Relaxed structures: Pbca PdS2(001) on Cmc21 BaZnF4(010)

3 cells of PdS2(001) on 4 of BaZnF4(010), with [010] along [001]; the film is strained by +3.7% and +2.5% in the plane and −5.8% along its normal. The learned potential PET-MAD placed the film on the substrate, for up to three pairs of terminations. DFT then relaxed up to 6 Å on each side of the interface, with the rest of the substrate held and the rest of the film rigid, and the same atoms of each slab alone.

The interface (24 Ba, 96 F, 36 Pd, 72 S and 24 Zn atoms), relaxed in r2SCAN+rVV10:
252
Lattice="0 5.7647 0 -16.8513 0 0 0 0 56" pbc="T T F"
F -14.747 4.337 7.355
F -10.534 4.337 7.355
F -6.321 4.337 7.355
F -2.108 4.337 7.355
F -14.745 1.526 7.783
F -10.532 1.526 7.783
F -6.319 1.526 7.783
F -2.107 1.526 7.783
Ba -12.641 2.943 8.295
Ba -8.428 2.943 8.295
Ba -4.216 2.943 8.295
Ba -0.003 2.943 8.295
Zn -14.745 5.641 8.794
Zn -10.532 5.641 8.794
Zn -6.32 5.641 8.794
Zn -2.107 5.641 8.794
F -12.638 5.594 9.049
F -8.425 5.594 9.049
F -4.212 5.594 9.049
F 0.001 5.594 9.049
F -14.744 3.821 9.88
F -10.531 3.821 9.88
F -6.318 3.821 9.88
F -2.105 3.821 9.88
F -14.744 0.862 10.542
F -10.531 0.862 10.542
F -6.318 0.862 10.542
F -2.105 0.862 10.542
F -12.637 2.649 11.283
F -8.425 2.649 11.283
F -4.212 2.649 11.283
F 0.001 2.649 11.283
Zn -14.745 2.677 11.478
Zn -10.532 2.677 11.478
Zn -6.319 2.677 11.478
Zn -2.106 2.677 11.478
Ba -12.639 5.754 12.258
Ba -8.426 5.754 12.258
Ba -4.213 5.754 12.258
Ba 0 5.754 12.258
F -14.745 4.236 12.647
F -10.532 4.236 12.647
F -6.319 4.236 12.647
F -2.106 4.236 12.647
F -14.745 1.475 13.052
F -10.532 1.475 13.052
F -6.319 1.475 13.052
F -2.106 1.475 13.052
F -12.639 4.358 14.479
F -8.426 4.358 14.479
F -4.213 4.358 14.479
F 0 4.358 14.479
F -12.639 1.354 14.883
F -8.426 1.354 14.883
F -4.213 1.354 14.883
F 0 1.354 14.883
Ba -14.745 2.872 15.273
Ba -10.532 2.872 15.273
Ba -6.319 2.872 15.273
Ba -2.106 2.872 15.273
Zn -12.639 5.557 16.066
Zn -8.426 5.557 16.066
Zn -4.213 5.557 16.066
Zn 0 5.557 16.066
F -14.745 5.519 16.238
F -10.532 5.519 16.238
F -6.319 5.519 16.238
F -2.106 5.519 16.238
F -12.639 3.696 16.947
F -8.426 3.696 16.947
F -4.213 3.696 16.947
F 0 3.696 16.947
F -12.639 0.813 17.747
F -8.426 0.813 17.747
F -4.213 0.813 17.747
F 0 0.813 17.747
F -14.745 2.636 18.456
F -10.532 2.636 18.456
F -6.319 2.636 18.456
F -2.106 2.636 18.456
Zn -12.639 2.674 18.629
Zn -8.426 2.674 18.629
Zn -4.213 2.674 18.629
Zn 0 2.674 18.629
Ba -14.745 5.754 19.422
Ba -10.532 5.754 19.422
Ba -6.319 5.754 19.422
Ba -2.106 5.754 19.422
F -12.639 4.236 19.811
F -8.426 4.236 19.811
F -4.213 4.236 19.811
F 0 4.236 19.811
F -12.639 1.475 20.215
F -8.426 1.475 20.215
F -4.213 1.475 20.215
F 0 1.475 20.215
F -14.745 4.358 21.642
F -10.532 4.358 21.642
F -6.319 4.358 21.642
F -2.106 4.358 21.642
F -14.745 1.354 22.047
F -10.532 1.354 22.047
F -6.319 1.354 22.047
F -2.106 1.354 22.047
Ba -12.641 2.858 22.471
Ba -8.426 2.861 22.463
Ba -4.209 2.863 22.465
Ba 0.001 2.861 22.466
Zn -14.755 5.558 23.212
Zn -10.524 5.557 23.206
Zn -6.312 5.558 23.216
Zn -2.11 5.559 23.22
F -12.643 5.534 23.417
F -8.417 5.525 23.432
F -4.208 5.527 23.433
F -0.006 5.532 23.417
F -6.324 3.736 24.138
F -2.086 3.749 24.168
F -14.75 3.775 24.194
F -10.541 3.766 24.169
F -10.52 0.948 24.786
F -6.313 0.925 24.826
F -2.101 0.933 24.831
F -14.765 0.956 24.798
F -12.638 2.712 25.648
F -4.209 2.698 25.643
F -16.845 2.705 25.704
F -8.432 2.704 25.656
Zn -14.739 2.725 25.928
Zn -10.537 2.727 25.889
Zn -6.316 2.747 25.868
Zn -2.104 2.746 25.908
Ba -12.645 5.736 26.326
Ba -8.425 0.029 26.401
Ba 0.001 0.02 26.396
Ba -4.202 0.074 26.445
F -10.517 4.354 26.934
F -6.3 4.395 26.876
F -2.127 4.389 26.928
F -14.752 4.353 26.968
F -14.675 1.371 27.321
F -10.574 1.369 27.277
F -6.353 1.488 27.334
F -2.099 1.464 27.362
S -16.037 2.649 29.726
S -4.806 2.642 29.658
S -11.972 5.519 29.732
S -10.367 2.666 29.754
S -6.406 5.503 29.758
S -0.734 5.507 29.762
Pd -15.413 0.42 30.321
Pd -4.205 0.41 30.275
Pd -12.579 3.297 30.301
Pd -6.979 3.288 30.339
Pd -1.367 3.287 30.303
Pd -9.792 0.424 30.351
S -13.203 1.072 30.815
S -1.995 1.066 30.797
S -14.798 3.949 30.817
S -3.587 3.935 30.789
S -7.59 1.065 30.875
S -9.181 3.957 30.904
S -16.011 1.074 33.295
S -10.396 1.072 33.297
S -4.773 1.073 33.289
S -11.997 3.955 33.295
S -6.374 3.954 33.298
S -0.76 3.956 33.295
Pd -12.599 0.427 33.846
Pd -6.98 0.428 33.842
Pd -15.408 3.31 33.848
Pd -9.789 3.309 33.843
Pd -4.17 3.308 33.845
Pd -1.362 0.427 33.85
S -13.206 2.663 34.409
S -7.588 2.663 34.409
S -1.971 2.663 34.409
S -14.798 5.545 34.405
S -9.181 5.545 34.405
S -3.564 5.545 34.405
S -16.016 2.663 36.851
S -10.399 2.663 36.851
S -4.782 2.663 36.851
S -11.987 5.542 36.853
S -6.37 5.542 36.853
S -0.753 5.542 36.853
Pd -15.405 0.425 37.403
Pd -9.788 0.425 37.403
Pd -4.17 0.425 37.403
Pd -12.599 3.304 37.405
Pd -6.982 3.304 37.405
Pd -1.365 3.304 37.405
S -13.204 1.067 37.96
S -7.587 1.067 37.96
S -1.97 1.067 37.96
S -14.799 3.954 37.959
S -9.182 3.954 37.959
S -3.565 3.954 37.959
S -16.015 1.071 40.404
S -10.398 1.071 40.404
S -4.781 1.071 40.404
S -11.989 3.954 40.406
S -6.372 3.954 40.406
S -0.755 3.954 40.406
Pd -12.598 0.428 40.957
Pd -6.981 0.428 40.957
Pd -1.364 0.428 40.957
Pd -15.406 3.307 40.957
Pd -9.789 3.307 40.957
Pd -4.171 3.307 40.957
S -13.206 2.663 41.514
S -7.588 2.663 41.514
S -1.971 2.663 41.514
S -14.798 5.545 41.51
S -9.181 5.545 41.51
S -3.564 5.545 41.51
S -16.016 2.663 43.957
S -10.399 2.663 43.957
S -4.782 2.663 43.957
S -11.987 5.542 43.958
S -6.37 5.542 43.958
S -0.753 5.542 43.958
Pd -15.405 0.425 44.508
Pd -9.788 0.425 44.508
Pd -4.17 0.425 44.508
Pd -12.599 3.304 44.51
Pd -6.982 3.304 44.51
Pd -1.365 3.304 44.51
S -13.202 1.071 45.057
S -7.585 1.071 45.057
S -1.968 1.071 45.057
S -14.8 3.955 45.058
S -9.183 3.955 45.058
S -3.566 3.955 45.058
S -16.008 1.033 47.531
S -10.391 1.033 47.531
S -4.774 1.033 47.531
S -11.986 3.916 47.529
S -6.369 3.916 47.529
S -0.752 3.916 47.529
Pd -12.604 0.387 48.031
Pd -6.987 0.387 48.031
Pd -1.37 0.387 48.031
Pd -15.393 3.267 48.035
Pd -9.776 3.267 48.035
Pd -4.159 3.267 48.035
S -13.205 2.611 48.628
S -7.588 2.611 48.628
S -1.97 2.611 48.628
S -14.791 5.492 48.63
S -9.174 5.492 48.63
S -3.557 5.492 48.63

The strained slab of Pbca PdS2(001) alone (36 Pd and 72 S atoms), relaxed in r2SCAN+rVV10:
108
Lattice="0 5.7647 0 -16.8513 0 0 0 0 32" pbc="T T F"
S -16.018 2.628 6.542
S -10.401 2.628 6.542
S -4.784 2.627 6.542
S -11.983 5.511 6.542
S -6.365 5.51 6.542
S -0.749 5.51 6.542
Pd -15.418 0.403 7.144
Pd -9.801 0.403 7.144
Pd -4.183 0.403 7.144
Pd -12.584 3.286 7.143
Pd -6.966 3.285 7.143
Pd -1.349 3.286 7.144
S -13.203 1.053 7.65
S -7.586 1.052 7.65
S -1.969 1.053 7.65
S -14.798 3.935 7.65
S -9.181 3.935 7.65
S -3.564 3.934 7.65
S -16.012 1.081 10.114
S -10.395 1.081 10.114
S -4.778 1.081 10.114
S -11.995 3.963 10.116
S -6.377 3.963 10.116
S -0.76 3.963 10.116
Pd -12.599 0.435 10.666
Pd -6.982 0.435 10.666
Pd -1.364 0.435 10.666
Pd -15.407 3.317 10.666
Pd -9.79 3.317 10.666
Pd -4.173 3.317 10.667
S -13.206 2.671 11.226
S -7.589 2.671 11.226
S -1.972 2.671 11.226
S -14.799 5.552 11.223
S -9.182 5.552 11.223
S -3.565 5.552 11.223
S -16.017 2.67 13.669
S -10.4 2.67 13.669
S -4.783 2.67 13.669
S -11.988 5.549 13.671
S -6.371 5.549 13.671
S -0.753 5.549 13.671
Pd -15.405 0.432 14.221
Pd -9.788 0.432 14.221
Pd -4.171 0.432 14.221
Pd -12.6 3.312 14.223
Pd -6.982 3.312 14.223
Pd -1.365 3.312 14.223
S -13.205 1.074 14.777
S -7.588 1.074 14.777
S -1.971 1.074 14.777
S -14.8 3.961 14.777
S -9.183 3.961 14.777
S -3.566 3.961 14.777
S -16.016 1.078 17.221
S -10.399 1.078 17.221
S -4.782 1.078 17.221
S -11.99 3.961 17.224
S -6.373 3.961 17.224
S -0.756 3.961 17.224
Pd -12.599 0.435 17.774
Pd -6.982 0.435 17.774
Pd -1.365 0.435 17.774
Pd -15.407 3.314 17.775
Pd -9.789 3.314 17.775
Pd -4.172 3.314 17.775
S -13.206 2.671 18.331
S -7.589 2.671 18.331
S -1.972 2.671 18.331
S -14.799 5.552 18.328
S -9.182 5.552 18.328
S -3.565 5.552 18.328
S -16.017 2.67 20.774
S -10.4 2.67 20.774
S -4.783 2.67 20.774
S -11.988 5.549 20.776
S -6.371 5.549 20.776
S -0.753 5.549 20.776
Pd -15.405 0.432 21.326
Pd -9.788 0.432 21.326
Pd -4.171 0.432 21.326
Pd -12.6 3.312 21.328
Pd -6.982 3.312 21.328
Pd -1.365 3.312 21.328
S -13.203 1.078 21.874
S -7.586 1.078 21.874
S -1.969 1.078 21.874
S -14.801 3.963 21.876
S -9.184 3.963 21.876
S -3.567 3.963 21.876
S -16.009 1.04 24.348
S -10.392 1.04 24.348
S -4.775 1.04 24.348
S -11.987 3.923 24.347
S -6.37 3.923 24.347
S -0.753 3.923 24.347
Pd -12.605 0.394 24.849
Pd -6.988 0.394 24.849
Pd -1.371 0.394 24.849
Pd -15.394 3.274 24.853
Pd -9.777 3.274 24.853
Pd -4.16 3.274 24.853
S -13.205 2.619 25.446
S -7.588 2.619 25.446
S -1.971 2.619 25.446
S -14.792 5.5 25.447
S -9.175 5.5 25.447
S -3.557 5.5 25.447
